Relaxed crystal structures

Ba3Pb2(BO3)3Cl (C2221), relaxed in r2SCAN:
{"group": "C222_1", "cell": {"a": 10.508, "b": 14.357, "c": 7.969}, "sites": [["Ba", "4a", 0.2348, 0, 0], ["Ba", "4b", 0, 0.3485, 0.25], ["Ba", "4b", 0, 0.6437, 0.25], ["Pb", "8c", 0.1468, 0.1206, 0.4228], ["B", "4a", 0.6241, 0, 0], ["B", "8c", 0.2093, 0.2166, 0.0429], ["O", "4a", 0.493, 0, 0], ["O", "8c", 0.1331, 0.1622, 0.1448], ["O", "8c", 0.163, 0.3016, 0.9888], ["O", "8c", 0.1714, 0.3129, 0.4953], ["O", "8c", 0.1883, 0.4916, 0.8482], ["Cl", "4b", 0, 0.9422, 0.25]]}

Ba2Sr3(BO3)3Cl (C2221), relaxed in r2SCAN:
{"group": "C222_1", "cell": {"a": 10.185, "b": 14.342, "c": 7.756}, "sites": [["Sr", "4a", 0.2416, 0, 0], ["Ba", "4b", 0, 0.3589, 0.25], ["Ba", "4b", 0, 0.641, 0.25], ["Sr", "8c", 0.1332, 0.127, 0.4315], ["B", "4a", 0.633, 0, 0], ["B", "8c", 0.1974, 0.2094, 0.0335], ["O", "4a", 0.4961, 0, 0], ["O", "8c", 0.1162, 0.1476, 0.1191], ["O", "8c", 0.1547, 0.2972, 0.9914], ["O", "8c", 0.1752, 0.3164, 0.4923], ["O", "8c", 0.1993, 0.4977, 0.8444], ["Cl", "4b", 0, 0.9399, 0.25]]}

Ba3Sr2(BO3)3Cl (C2221), no spin, relaxed in r2SCAN:
{"group": "C222_1", "cell": {"a": 10.248, "b": 14.543, "c": 7.837}, "sites": [["Ba", "4a", 0.2378, 0, 0], ["Ba", "4b", 0, 0.3575, 0.25], ["Ba", "4b", 0, 0.6393, 0.25], ["Sr", "8c", 0.1328, 0.1286, 0.4314], ["B", "4a", 0.6354, 0, 0], ["B", "8c", 0.1979, 0.2152, 0.0368], ["O", "4a", 0.4994, 0, 0], ["O", "8c", 0.1158, 0.1558, 0.1238], ["O", "8c", 0.1546, 0.3012, 0.9913], ["O", "8c", 0.1746, 0.3096, 0.4972], ["O", "8c", 0.2011, 0.4964, 0.8464], ["Cl", "4b", 0, 0.9396, 0.25]]}

Ba3Ca2(BO3)3Cl (C2221), relaxed in r2SCAN:
{"group": "C222_1", "cell": {"a": 9.903, "b": 14.434, "c": 7.806}, "sites": [["Ba", "4a", 0.2297, 0, 0], ["Ba", "4b", 0, 0.3605, 0.25], ["Ba", "4b", 0, 0.6417, 0.25], ["Ca", "8c", 0.1328, 0.136, 0.4231], ["B", "4a", 0.6472, 0, 0], ["B", "8c", 0.1981, 0.2165, 0.0408], ["O", "4a", 0.506, 0, 0], ["O", "8c", 0.1103, 0.1598, 0.1318], ["O", "8c", 0.1618, 0.3051, 0.9983], ["O", "8c", 0.174, 0.3127, 0.4947], ["O", "8c", 0.2153, 0.4873, 0.8474], ["Cl", "4b", 0, 0.9028, 0.25]]}

Ba2Sr2Ca(BO3)3Cl (C2221), relaxed in r2SCAN:
{"group": "C222_1", "cell": {"a": 10.164, "b": 14.131, "c": 7.608}, "sites": [["Ba", "4a", 0.2363, 0, 0], ["Ba", "4b", 0, 0.3514, 0.25], ["Ca", "4b", 0, 0.6327, 0.25], ["Sr", "8c", 0.1367, 0.1285, 0.4345], ["B", "4a", 0.6304, 0, 0], ["B", "8c", 0.1908, 0.2173, 0.0245], ["O", "4a", 0.494, 0, 0], ["O", "8c", 0.108, 0.1608, 0.122], ["O", "8c", 0.1419, 0.2993, 0.9498], ["O", "8c", 0.1764, 0.3054, 0.5073], ["O", "8c", 0.1966, 0.5022, 0.8424], ["Cl", "4b", 0, 0.9448, 0.25]]}

Ba2SrCa2(BO3)3Cl (C2221), relaxed in r2SCAN:
{"group": "C222_1", "cell": {"a": 9.896, "b": 14.2, "c": 7.647}, "sites": [["Ba", "4a", 0.2309, 0, 0], ["Ba", "4b", 0, 0.3552, 0.25], ["Sr", "4b", 0, 0.6351, 0.25], ["Ca", "8c", 0.1341, 0.1334, 0.4251], ["B", "4a", 0.6417, 0, 0], ["B", "8c", 0.198, 0.2183, 0.0386], ["O", "4a", 0.5009, 0, 0], ["O", "8c", 0.1088, 0.1618, 0.1308], ["O", "8c", 0.1567, 0.3043, 0.9768], ["O", "8c", 0.1689, 0.308, 0.5114], ["O", "8c", 0.2095, 0.491, 0.8437], ["Cl", "4b", 0, 0.9171, 0.25]]}

Ba2SrCa2(BO3)3Cl (C2), no spin, relaxed in r2SCAN:
{"group": "C2", "cell": {"a": 9.897, "b": 14.176, "c": 7.655, "beta": 91.3}, "sites": [["Ba", "4c", 0.2328, 0, 0.7355], ["Ba", "2a", 0, 0.3522, 0], ["Ba", "2b", 0, 0.6419, 0.5], ["Sr", "2a", 0, 0.6312, 0], ["Sr", "2b", 0, 0.3493, 0.5], ["Ca", "4c", 0.1385, 0.1229, 0.1748], ["Ca", "4c", 0.1281, 0.859, 0.3214], ["B", "4c", 0.6445, -0.0031, 0.7607], ["B", "4c", 0.2001, 0.2156, 0.7921], ["B", "4c", 0.1986, 0.7797, 0.7128], ["O", "4c", 0.5068, -0.0077, 0.7223], ["O", "4c", 0.1127, 0.1589, 0.8828], ["O", "4c", 0.1082, 0.8367, 0.6192], ["O", "4c", 0.1613, 0.3036, 0.7351], ["O", "4c", 0.1555, 0.6951, 0.7781], ["O", "4c", 0.1681, 0.3053, 0.2649], ["O", "4c", 0.168, 0.688, 0.2422], ["O", "4c", 0.2391, 0.4964, 0.6303], ["O", "4c", 0.1866, 0.5076, 0.9327], ["Cl", "2a", 0, 0.9311, 0], ["Cl", "2b", 0, 0.1064, 0.5]]}

NaBa3Y(BO3)3Cl (C2221), relaxed in r2SCAN:
{"group": "C222_1", "cell": {"a": 10.436, "b": 14.93, "c": 7.18}, "sites": [["Ba", "4a", 0.2292, 0, 0], ["Na", "4b", 0, 0.3241, 0.25], ["Y", "4b", 0, 0.613, 0.25], ["Ba", "8c", 0.1402, 0.15, 0.4667], ["B", "4a", 0.6206, 0, 0], ["B", "8c", 0.1639, 0.2054, -0.0253], ["O", "4a", 0.4867, 0, 0], ["O", "8c", 0.1078, 0.1558, 0.1116], ["O", "8c", 0.0986, 0.2827, 0.9134], ["O", "8c", 0.2174, 0.3173, 0.403], ["O", "8c", 0.1812, 0.4661, 0.8467], ["Cl", "4b", 0, 0.9675, 0.25]]}

Ba2Sr3(BO3)3Br (C2221), relaxed in r2SCAN:
{"group": "C222_1", "cell": {"a": 10.247, "b": 14.305, "c": 7.822}, "sites": [["Ba", "4a", 0.2405, 0, 0], ["Ba", "4b", 0, 0.3539, 0.25], ["Sr", "4b", 0, 0.635, 0.25], ["Sr", "8c", 0.1383, 0.1302, 0.4264], ["B", "4a", 0.6304, 0, 0], ["B", "8c", 0.1937, 0.2159, 0.0318], ["O", "4a", 0.4947, 0, 0], ["O", "8c", 0.1119, 0.1584, 0.1245], ["O", "8c", 0.1465, 0.2995, 0.9699], ["O", "8c", 0.1759, 0.3079, 0.5053], ["O", "8c", 0.195, 0.4976, 0.8453], ["Br", "4b", 0, 0.9337, 0.25]]}

Ba2Sr3(BO3)3Cl (Pnma), relaxed in r2SCAN:
{"group": "Pnma", "cell": {"a": 7.488, "b": 14.685, "c": 10.203}, "sites": [["Ba", "8d", 0.9695, 0.1087, 0.7422], ["Sr", "8d", 0.2391, 0.883, 0.8773], ["Sr", "4c", 0.7978, 0.75, 0.9964], ["B", "4c", 0.785, 0.75, 0.3856], ["B", "8d", 0.8035, 0.9613, 0.9376], ["O", "4c", 0.7754, 0.75, 0.2488], ["O", "4c", 0.9485, 0.75, 0.4441], ["O", "4c", 0.6282, 0.75, 0.4587], ["O", "8d", 0.9027, 0.9188, 0.8414], ["O", "8d", 0.7206, 0.0434, 0.9104], ["O", "8d", 0.7894, 0.9248, 0.0625], ["Cl", "4c", 0.0476, 0.75, 0.7199]]}

Ba2Sr3(BO3)3Cl (C2221), relaxed in r2SCAN:
{"group": "C222_1", "cell": {"a": 10.117, "b": 14.5, "c": 7.72}, "sites": [["Ba", "4a", 0.2368, 0, 0], ["Sr", "4b", 0, 0.3635, 0.25], ["Ba", "4b", 0, 0.641, 0.25], ["Sr", "8c", 0.1322, 0.1293, 0.433], ["B", "4a", 0.6337, 0, 0], ["B", "8c", 0.1981, 0.216, 0.0377], ["O", "4a", 0.496, 0, 0], ["O", "8c", 0.1187, 0.153, 0.1222], ["O", "8c", 0.1512, 0.3039, 0.0087], ["O", "8c", 0.1739, 0.3068, 0.485], ["O", "8c", 0.1991, 0.4959, 0.844], ["Cl", "4b", 0, 0.9384, 0.25]]}
